Relaxed structures from a DFT study of Mo(CH3NCH2)(N(CH3)2) adsorbed on Si-terminated tetragonal MoSi2(112)

They can include metastable forms and reference structures, such as a clean host or a free molecule. Learned potentials proposed many of the starting structures, and made any amorphous part.

A slab (C4H11Mo25N2Si60), relaxed in rev-vdW-DF2 with the first 48 atoms held:
102
Lattice="12.8556 0 0 -3.222 9.6417 0 0 0 25" pbc="T T F"
Si 3.178 3.18 6
Si 9.606 3.18 6
Si -0.039 6.394 6
Si 6.389 6.394 6
Si 3.172 9.608 6
Si 9.6 9.608 6
Si 5.609 2.397 6.673
Si 12.036 2.397 6.673
Si 2.392 5.611 6.673
Si 8.82 5.611 6.673
Si -0.825 8.825 6.673
Si 5.603 8.825 6.673
Mo 1.581 1.583 7.321
Mo 8.009 1.583 7.321
Mo 4.793 4.797 7.321
Mo 11.22 4.797 7.321
Mo 1.576 8.011 7.321
Mo 8.004 8.011 7.321
Si 3.982 0.769 7.968
Si 10.41 0.769 7.968
Si 0.765 3.983 7.968
Si 7.193 3.983 7.968
Si 3.977 7.197 7.968
Si 10.404 7.197 7.968
Si 3.196 3.199 8.641
Si 9.624 3.199 8.641
Si -0.02 6.413 8.641
Si 6.407 6.413 8.641
Si 3.191 9.627 8.641
Si 9.619 9.627 8.641
Mo 5.597 2.385 9.289
Mo 12.024 2.385 9.289
Mo 2.38 5.599 9.289
Mo 8.808 5.599 9.289
Mo -0.836 8.813 9.289
Mo 5.591 8.813 9.289
Si 1.57 1.571 9.937
Si 7.997 1.571 9.937
Si 4.781 4.785 9.937
Si 11.209 4.785 9.937
Si 1.564 7.999 9.937
Si 7.992 7.999 9.937
Si 4 0.787 10.609
Si 10.428 0.787 10.609
Si 0.784 4.001 10.609
Si 7.212 4.001 10.609
Si 3.995 7.215 10.609
Si 10.423 7.215 10.609
Mo 9.616 3.186 11.247
Mo -0.03 6.399 11.244
Mo 3.187 3.195 11.26
Mo 6.404 6.412 11.276
Mo 3.189 9.618 11.262
Mo 9.611 9.63 11.293
Si 5.601 2.391 11.848
Si 2.368 5.626 11.843
Si 8.809 5.61 11.841
Si 12.044 2.388 11.896
Si -0.818 8.807 11.879
Si 5.62 8.825 11.856
Si 11.233 4.781 12.542
Si 1.575 1.604 12.722
Si 8.008 1.584 12.705
Si 4.781 4.789 12.711
Si 1.556 8.015 12.741
Si 8.024 8.001 12.795
Mo -2.385 7.175 13.149
Mo 4.005 0.798 13.162
Mo 10.457 0.818 13.205
Mo 0.803 4.044 13.198
Mo 7.199 4.014 13.161
Mo 4.016 7.247 13.165
Si 9.567 3.232 13.841
Si 3.193 3.151 13.857
Si 6.384 6.409 13.862
Si 3.155 9.608 13.855
Si 9.644 9.596 13.884
Si 0.027 6.392 14.057
Si 5.695 2.396 14.322
Si 2.603 5.539 14.291
Si 5.573 8.982 14.338
Si 8.801 5.603 14.431
Si 11.903 2.631 14.451
Si -0.844 8.879 14.459
Mo 11.124 4.981 15.023
N -0.334 6.583 15.931
N 9.221 5.532 16.223
C -0.568 8.022 16.2
H 9.405 7.635 16.3
H 8.704 3.487 16.482
H 0.74 4.916 16.666
H 0.344 8.454 16.653
H -1.407 8.193 16.893
C 8.7 4.428 17.048
C 0.514 5.957 16.951
C 9.112 6.803 16.955
H 1.47 6.502 17.075
H 8.07 6.969 17.287
H 7.662 4.636 17.366
H 9.766 6.792 17.844
H 9.326 4.305 17.949
H -0.005 5.948 17.926

A slab (C4H11Mo25N2Si60), relaxed in rev-vdW-DF2 with the first 48 atoms held:
102
Lattice="12.8556 0 0 -3.222 9.6417 0 0 0 25" pbc="T T F"
Si 3.178 3.18 6
Si 9.606 3.18 6
Si -0.039 6.394 6
Si 6.389 6.394 6
Si 3.172 9.608 6
Si 9.6 9.608 6
Si 5.609 2.397 6.673
Si 12.036 2.397 6.673
Si 2.392 5.611 6.673
Si 8.82 5.611 6.673
Si -0.825 8.825 6.673
Si 5.603 8.825 6.673
Mo 1.581 1.583 7.321
Mo 8.009 1.583 7.321
Mo 4.793 4.797 7.321
Mo 11.22 4.797 7.321
Mo 1.576 8.011 7.321
Mo 8.004 8.011 7.321
Si 3.982 0.769 7.968
Si 10.41 0.769 7.968
Si 0.765 3.983 7.968
Si 7.193 3.983 7.968
Si 3.977 7.197 7.968
Si 10.404 7.197 7.968
Si 3.196 3.199 8.641
Si 9.624 3.199 8.641
Si -0.02 6.413 8.641
Si 6.407 6.413 8.641
Si 3.191 9.627 8.641
Si 9.619 9.627 8.641
Mo 5.597 2.385 9.289
Mo 12.024 2.385 9.289
Mo 2.38 5.599 9.289
Mo 8.808 5.599 9.289
Mo -0.836 8.813 9.289
Mo 5.591 8.813 9.289
Si 1.57 1.571 9.937
Si 7.997 1.571 9.937
Si 4.781 4.785 9.937
Si 11.209 4.785 9.937
Si 1.564 7.999 9.937
Si 7.992 7.999 9.937
Si 4 0.787 10.609
Si 10.428 0.787 10.609
Si 0.784 4.001 10.609
Si 7.212 4.001 10.609
Si 3.995 7.215 10.609
Si 10.423 7.215 10.609
Mo 3.191 3.189 11.252
Mo 9.622 3.182 11.255
Mo -0.023 6.402 11.269
Mo 6.405 6.399 11.3
Mo 3.185 9.634 11.282
Mo 9.606 9.618 11.259
Si 5.599 2.402 11.839
Si 12.034 2.407 11.848
Si -0.833 8.834 11.845
Si 5.593 8.829 11.848
Si 2.398 5.603 11.88
Si 8.83 5.604 11.852
Si 4.806 4.785 12.574
Si 1.594 1.57 12.724
Si 8.021 1.573 12.728
Si 1.589 7.981 12.715
Si 8.026 8.007 12.69
Si 11.22 4.774 12.761
Mo 4.018 0.805 13.17
Mo 10.448 0.806 13.18
Mo 0.808 4.021 13.179
Mo 7.232 3.995 13.169
Mo -2.416 7.236 13.169
Mo 4.009 7.212 13.166
Si 3.228 3.201 13.848
Si 9.637 3.163 13.854
Si -0.015 6.347 13.859
Si 3.189 9.524 13.879
Si 9.639 9.569 13.856
Si 6.383 6.322 13.978
Si -0.571 2.296 14.322
Si 8.96 5.576 14.321
Si -0.579 8.716 14.309
Si 5.798 8.732 14.291
Si 5.867 2.203 14.382
Si 2.51 5.591 14.522
Mo 4.888 4.669 15.11
N 5.564 2.755 16.122
H 3.656 1.846 16.3
H 7.55 3.47 16.34
C 2.528 5.843 16.435
N 3.94 5.532 16.613
H 2.281 6.88 16.741
C 4.537 2.061 16.921
C 6.78 2.961 16.937
H 1.872 5.144 16.989
H 4.931 1.102 17.304
H 7.183 1.991 17.282
C 4.603 6.152 17.746
H 4.498 7.253 17.701
H 4.236 2.695 17.771
H 6.541 3.572 17.823
H 5.679 5.911 17.75
H 4.164 5.807 18.702

A slab (C4H11Mo25N2Si60), relaxed in rev-vdW-DF2 with the first 48 atoms held:
102
Lattice="12.8556 0 0 -3.222 9.6417 0 0 0 25" pbc="T T F"
Si 3.178 3.18 6
Si 9.606 3.18 6
Si -0.039 6.394 6
Si 6.389 6.394 6
Si 3.172 9.608 6
Si 9.6 9.608 6
Si 5.609 2.397 6.673
Si 12.036 2.397 6.673
Si 2.392 5.611 6.673
Si 8.82 5.611 6.673
Si -0.825 8.825 6.673
Si 5.603 8.825 6.673
Mo 1.581 1.583 7.321
Mo 8.009 1.583 7.321
Mo 4.793 4.797 7.321
Mo 11.22 4.797 7.321
Mo 1.576 8.011 7.321
Mo 8.004 8.011 7.321
Si 3.982 0.769 7.968
Si 10.41 0.769 7.968
Si 0.765 3.983 7.968
Si 7.193 3.983 7.968
Si 3.977 7.197 7.968
Si 10.404 7.197 7.968
Si 3.196 3.199 8.641
Si 9.624 3.199 8.641
Si -0.02 6.413 8.641
Si 6.407 6.413 8.641
Si 3.191 9.627 8.641
Si 9.619 9.627 8.641
Mo 5.597 2.385 9.289
Mo 12.024 2.385 9.289
Mo 2.38 5.599 9.289
Mo 8.808 5.599 9.289
Mo -0.836 8.813 9.289
Mo 5.591 8.813 9.289
Si 1.57 1.571 9.937
Si 7.997 1.571 9.937
Si 4.781 4.785 9.937
Si 11.209 4.785 9.937
Si 1.564 7.999 9.937
Si 7.992 7.999 9.937
Si 4 0.787 10.609
Si 10.428 0.787 10.609
Si 0.784 4.001 10.609
Si 7.212 4.001 10.609
Si 3.995 7.215 10.609
Si 10.423 7.215 10.609
Mo 3.191 3.189 11.252
Mo 9.622 3.182 11.255
Mo -0.023 6.402 11.269
Mo 6.405 6.399 11.3
Mo 3.185 9.634 11.282
Mo 9.606 9.618 11.259
Si 5.599 2.402 11.839
Si 12.034 2.407 11.848
Si -0.833 8.834 11.845
Si 5.594 8.829 11.848
Si 2.398 5.603 11.88
Si 8.831 5.604 11.852
Si 4.805 4.786 12.573
Si 1.594 1.57 12.724
Si 8.021 1.574 12.728
Si 1.589 7.982 12.715
Si 8.026 8.007 12.69
Si 11.22 4.775 12.761
Mo 4.018 0.805 13.17
Mo 10.448 0.807 13.18
Mo 0.808 4.022 13.18
Mo 7.232 3.996 13.169
Mo -2.417 7.236 13.169
Mo 4.009 7.213 13.166
Si 3.229 3.202 13.849
Si 9.637 3.163 13.854
Si -0.016 6.348 13.859
Si 3.189 9.525 13.879
Si 9.639 9.569 13.856
Si 6.383 6.323 13.976
Si -0.57 2.296 14.322
Si 8.958 5.577 14.321
Si -0.579 8.717 14.309
Si 5.795 8.735 14.291
Si 5.867 2.204 14.383
Si 2.51 5.592 14.522
Mo 4.887 4.673 15.11
N 5.561 2.76 16.122
H 3.652 1.852 16.3
H 7.547 3.476 16.341
C 2.532 5.858 16.433
N 3.947 5.555 16.607
H 2.28 6.895 16.734
C 4.531 2.07 16.922
C 6.774 2.973 16.939
H 1.884 5.158 16.994
H 4.926 1.114 17.311
H 7.175 2.006 17.295
H 4.516 7.314 17.625
H 5.698 5.975 17.711
C 4.622 6.215 17.71
H 4.228 2.708 17.768
H 6.532 3.592 17.819
H 4.193 5.905 18.682

A slab (C4H11Mo25N2Si60), relaxed in rev-vdW-DF2 with the first 48 atoms held:
102
Lattice="12.8556 0 0 -3.222 9.6417 0 0 0 25" pbc="T T F"
Si 3.178 3.18 6
Si 9.606 3.18 6
Si -0.039 6.394 6
Si 6.389 6.394 6
Si 3.172 9.608 6
Si 9.6 9.608 6
Si 5.609 2.397 6.673
Si 12.036 2.397 6.673
Si 2.392 5.611 6.673
Si 8.82 5.611 6.673
Si -0.825 8.825 6.673
Si 5.603 8.825 6.673
Mo 1.581 1.583 7.321
Mo 8.009 1.583 7.321
Mo 4.793 4.797 7.321
Mo 11.22 4.797 7.321
Mo 1.576 8.011 7.321
Mo 8.004 8.011 7.321
Si 3.982 0.769 7.968
Si 10.41 0.769 7.968
Si 0.765 3.983 7.968
Si 7.193 3.983 7.968
Si 3.977 7.197 7.968
Si 10.404 7.197 7.968
Si 3.196 3.199 8.641
Si 9.624 3.199 8.641
Si -0.02 6.413 8.641
Si 6.407 6.413 8.641
Si 3.191 9.627 8.641
Si 9.619 9.627 8.641
Mo 5.597 2.385 9.289
Mo 12.024 2.385 9.289
Mo 2.38 5.599 9.289
Mo 8.808 5.599 9.289
Mo -0.836 8.813 9.289
Mo 5.591 8.813 9.289
Si 1.57 1.571 9.937
Si 7.997 1.571 9.937
Si 4.781 4.785 9.937
Si 11.209 4.785 9.937
Si 1.564 7.999 9.937
Si 7.992 7.999 9.937
Si 4 0.787 10.609
Si 10.428 0.787 10.609
Si 0.784 4.001 10.609
Si 7.212 4.001 10.609
Si 3.995 7.215 10.609
Si 10.423 7.215 10.609
Mo 3.186 3.193 11.263
Mo 9.609 3.198 11.269
Mo -0.011 6.404 11.265
Mo 6.397 6.405 11.253
Mo 3.191 9.625 11.296
Mo 9.599 9.622 11.255
Si 12.038 2.403 11.848
Si 2.399 5.605 11.845
Si 5.608 8.818 11.841
Si 5.607 2.394 11.86
Si 8.818 5.61 11.852
Si -0.826 8.825 11.876
Si 7.998 7.998 12.583
Si 1.588 1.589 12.718
Si 8.004 1.595 12.74
Si 4.775 4.807 12.727
Si 11.214 4.806 12.725
Si 1.556 8.027 12.741
Mo 10.432 7.221 13.107
Mo 3.99 0.801 13.2
Mo 10.438 0.776 13.174
Mo 0.799 4.024 13.176
Mo 7.233 4.034 13.197
Mo 4.021 7.228 13.176
Si 9.571 9.617 13.832
Si 3.129 3.215 13.869
Si 9.617 3.199 13.851
Si 6.396 6.44 13.861
Si -0.101 6.459 13.875
Si 3.121 9.633 13.897
Si -0.843 2.519 14.32
Si 5.491 2.622 14.324
Si 2.297 5.834 14.305
Si 8.805 5.764 14.344
Si 5.495 9.01 14.399
Si -1.02 9.012 14.528
Mo 8.136 8.107 15.162
N 6.155 8.76 16.122
H 9.957 1.153 16.281
H 5.347 6.811 16.378
N 9.701 8.312 16.371
C -1.774 8.829 16.355
H 1.472 0.194 16.814
C 9.516 0.368 16.908
C 5.513 7.726 16.962
H -1.116 8.175 16.954
H 8.529 0.707 17.269
H 8.427 6.914 17.33
H 4.535 8.086 17.328
H 10.163 6.497 17.397
C 9.45 7.344 17.434
H 10.172 0.191 17.776
H 6.148 7.497 17.834
H 9.495 7.82 18.431

A slab (C4H11Mo25N2Si60), relaxed in rev-vdW-DF2 with the first 48 atoms held:
102
Lattice="12.8556 0 0 -3.222 9.6417 0 0 0 25" pbc="T T F"
Si 3.178 3.18 6
Si 9.606 3.18 6
Si -0.039 6.394 6
Si 6.389 6.394 6
Si 3.172 9.608 6
Si 9.6 9.608 6
Si 5.609 2.397 6.673
Si 12.036 2.397 6.673
Si 2.392 5.611 6.673
Si 8.82 5.611 6.673
Si -0.825 8.825 6.673
Si 5.603 8.825 6.673
Mo 1.581 1.583 7.321
Mo 8.009 1.583 7.321
Mo 4.793 4.797 7.321
Mo 11.22 4.797 7.321
Mo 1.576 8.011 7.321
Mo 8.004 8.011 7.321
Si 3.982 0.769 7.968
Si 10.41 0.769 7.968
Si 0.765 3.983 7.968
Si 7.193 3.983 7.968
Si 3.977 7.197 7.968
Si 10.404 7.197 7.968
Si 3.196 3.199 8.641
Si 9.624 3.199 8.641
Si -0.02 6.413 8.641
Si 6.407 6.413 8.641
Si 3.191 9.627 8.641
Si 9.619 9.627 8.641
Mo 5.597 2.385 9.289
Mo 12.024 2.385 9.289
Mo 2.38 5.599 9.289
Mo 8.808 5.599 9.289
Mo -0.836 8.813 9.289
Mo 5.591 8.813 9.289
Si 1.57 1.571 9.937
Si 7.997 1.571 9.937
Si 4.781 4.785 9.937
Si 11.209 4.785 9.937
Si 1.564 7.999 9.937
Si 7.992 7.999 9.937
Si 4 0.787 10.609
Si 10.428 0.787 10.609
Si 0.784 4.001 10.609
Si 7.212 4.001 10.609
Si 3.995 7.215 10.609
Si 10.423 7.215 10.609
Mo 9.614 3.189 11.246
Mo 3.199 3.185 11.256
Mo -0.032 6.399 11.294
Mo 6.404 6.413 11.277
Mo 3.177 9.617 11.261
Mo 9.608 9.63 11.28
Si 5.608 2.394 11.845
Si 2.389 5.606 11.85
Si 8.819 5.611 11.84
Si 12.044 2.395 11.855
Si -0.841 8.833 11.853
Si 5.611 8.825 11.852
Si 11.223 4.79 12.576
Si 1.581 1.591 12.738
Si 7.992 1.584 12.718
Si 4.783 4.797 12.739
Si 1.586 8.011 12.689
Si 8.013 8.014 12.778
Mo 4.019 0.806 13.178
Mo 10.436 0.819 13.174
Mo 0.825 4.021 13.158
Mo 7.211 4.011 13.161
Mo 4.006 7.242 13.175
Mo 10.438 7.192 13.18
Si 9.577 3.221 13.836
Si 3.187 3.193 13.853
Si 6.387 6.412 13.87
Si 3.159 9.624 13.853
Si 9.634 9.625 13.874
Si -0.063 6.333 14.025
Si -0.83 2.501 14.339
Si 5.648 2.475 14.33
Si 2.476 5.641 14.324
Si -0.672 8.759 14.304
Si 5.565 8.994 14.333
Si 8.814 5.625 14.409
Mo 11.258 4.758 15.191
N 9.269 5.493 16.179
H 9.676 7.566 16.341
H 8.651 3.473 16.425
C -0.473 5.831 16.832
H 0.548 6.248 16.773
H 1.465 3.955 16.865
N -0.589 4.457 16.88
C 9.192 6.767 16.919
C 8.675 4.414 16.992
H 0.333 2.583 17.073
H 8.136 7.042 17.093
C 0.513 3.635 17.333
H 7.639 4.672 17.277
H -1.179 6.455 17.388
H 9.277 4.265 17.902
H 9.686 6.67 17.899
H 0.624 3.725 18.427

A slab (C4H11Mo25N2Si60), relaxed in rev-vdW-DF2 with the first 48 atoms held:
102
Lattice="12.8556 0 0 -3.222 9.6417 0 0 0 25" pbc="T T F"
Si 3.178 3.18 6
Si 9.606 3.18 6
Si -0.039 6.394 6
Si 6.389 6.394 6
Si 3.172 9.608 6
Si 9.6 9.608 6
Si 5.609 2.397 6.673
Si 12.036 2.397 6.673
Si 2.392 5.611 6.673
Si 8.82 5.611 6.673
Si -0.825 8.825 6.673
Si 5.603 8.825 6.673
Mo 1.581 1.583 7.321
Mo 8.009 1.583 7.321
Mo 4.793 4.797 7.321
Mo 11.22 4.797 7.321
Mo 1.576 8.011 7.321
Mo 8.004 8.011 7.321
Si 3.982 0.769 7.968
Si 10.41 0.769 7.968
Si 0.765 3.983 7.968
Si 7.193 3.983 7.968
Si 3.977 7.197 7.968
Si 10.404 7.197 7.968
Si 3.196 3.199 8.641
Si 9.624 3.199 8.641
Si -0.02 6.413 8.641
Si 6.407 6.413 8.641
Si 3.191 9.627 8.641
Si 9.619 9.627 8.641
Mo 5.597 2.385 9.289
Mo 12.024 2.385 9.289
Mo 2.38 5.599 9.289
Mo 8.808 5.599 9.289
Mo -0.836 8.813 9.289
Mo 5.591 8.813 9.289
Si 1.57 1.571 9.937
Si 7.997 1.571 9.937
Si 4.781 4.785 9.937
Si 11.209 4.785 9.937
Si 1.564 7.999 9.937
Si 7.992 7.999 9.937
Si 4 0.787 10.609
Si 10.428 0.787 10.609
Si 0.784 4.001 10.609
Si 7.212 4.001 10.609
Si 3.995 7.215 10.609
Si 10.423 7.215 10.609
Mo 9.616 3.192 11.241
Mo 3.198 3.182 11.252
Mo -0.03 6.402 11.298
Mo 6.404 6.414 11.287
Mo 3.18 9.619 11.262
Mo 9.604 9.629 11.27
Si 5.603 2.405 11.844
Si 12.047 2.395 11.846
Si -0.847 8.835 11.848
Si 5.598 8.835 11.846
Si 2.396 5.598 11.851
Si 8.821 5.603 11.852
Si 11.234 4.792 12.559
Si 8.001 1.576 12.714
Si 4.784 4.783 12.748
Si 1.585 8.007 12.704
Si 8.007 8.011 12.733
Si 1.575 1.576 12.788
Mo 4.022 0.806 13.171
Mo 10.445 0.815 13.181
Mo 0.808 3.999 13.168
Mo 7.23 4.024 13.176
Mo 4.004 7.241 13.175
Mo 10.41 7.222 13.178
Si 9.617 3.186 13.806
Si 3.202 3.185 13.85
Si 6.375 6.39 13.879
Si 3.194 9.601 13.862
Si 9.623 9.599 13.87
Si -0.061 6.306 14.002
Si 5.749 2.369 14.322
Si 2.471 5.623 14.317
Si -0.618 8.722 14.289
Si 5.708 8.852 14.321
Si -0.781 2.465 14.434
Si 8.785 5.751 14.451
Mo 11.105 4.808 15.058
N 11.745 2.933 16.176
N 9.191 5.455 16.23
H 8.163 3.612 16.405
H 10.045 7.383 16.444
H 10.111 1.641 16.515
H 0.646 4.129 16.458
C -0.426 4.067 16.67
C 8.35 4.521 16.992
C 9.467 6.659 17.035
C 10.909 2.141 17.082
H 7.374 4.984 17.23
H 8.522 7.141 17.353
H 11.527 1.37 17.573
H -0.703 4.334 17.698
H 10.468 2.785 17.856
H 8.843 4.253 17.941
H 10.042 6.386 17.936
